Relaxed surfaces of LaCa2Cu4 (R-3m)

Miller indices refer to the conventional cell with roughly a = 4.3 Å, c = 31.4 Å. A slab's termination, or an adsorbate's site, needn't be the most stable one. Unless it was free, the lattice is the bulk crystal's, which may come from another functional.

A (0001) slab (2 Ca, 4 Cu and 1 La atoms), relaxed in r2SCAN+rVV10:
7
Lattice="4.1877 0 0 -2.0939 3.6267 0 0 0 23.3081" pbc="T T F"
Ca 0 0 7.87
Cu 2.094 1.209 9.598
Cu 0 2.418 9.598
La 0 0 11.654
Cu 2.094 1.209 13.711
Cu 0 2.418 13.71
Ca 0 0 15.438

A (0 1 -1 11) slab (10 Ca, 20 Cu and 5 La atoms), relaxed in r2SCAN+rVV10:
35
Lattice="4.1877 0 0 2.0939 17.2297 0 0 0 26.4365" pbc="T T F"
Ca 4.188 9.683 7.982
Cu 4.188 12.749 8.078
Cu 2.094 11.753 8.602
La 2.094 14.91 8.657
Cu 4.188 0.751 8.813
Ca 2.094 2.716 9.398
Cu 4.188 17.04 9.38
Cu 2.094 9.797 10.028
Ca 2.094 6.819 10.247
Cu 4.188 8.899 10.841
La 4.188 12.047 10.911
Cu 4.188 15.156 10.872
Ca 4.188 0.018 11.602
Cu 2.094 14.231 11.679
Cu 4.188 7.059 12.413
Ca 4.188 4.047 12.574
Cu 2.094 6.14 13.173
La 2.094 9.268 13.218
Cu 2.094 12.396 13.263
Ca 4.188 14.489 13.863
Cu 4.188 11.476 14.024
Ca 2.094 1.287 14.834
Cu 2.094 4.305 14.758
La 4.188 6.489 15.526
Cu 4.188 3.38 15.564
Cu 4.188 9.637 15.595
Ca 2.094 11.717 16.19
Cu 2.094 8.739 16.408
Ca 2.094 15.819 17.038
Cu 4.188 1.496 17.056
Cu 2.094 0.554 17.623
La 2.094 3.625 17.779
Cu 2.094 6.782 17.835
Cu 4.188 5.786 18.358
Ca 4.188 8.852 18.454
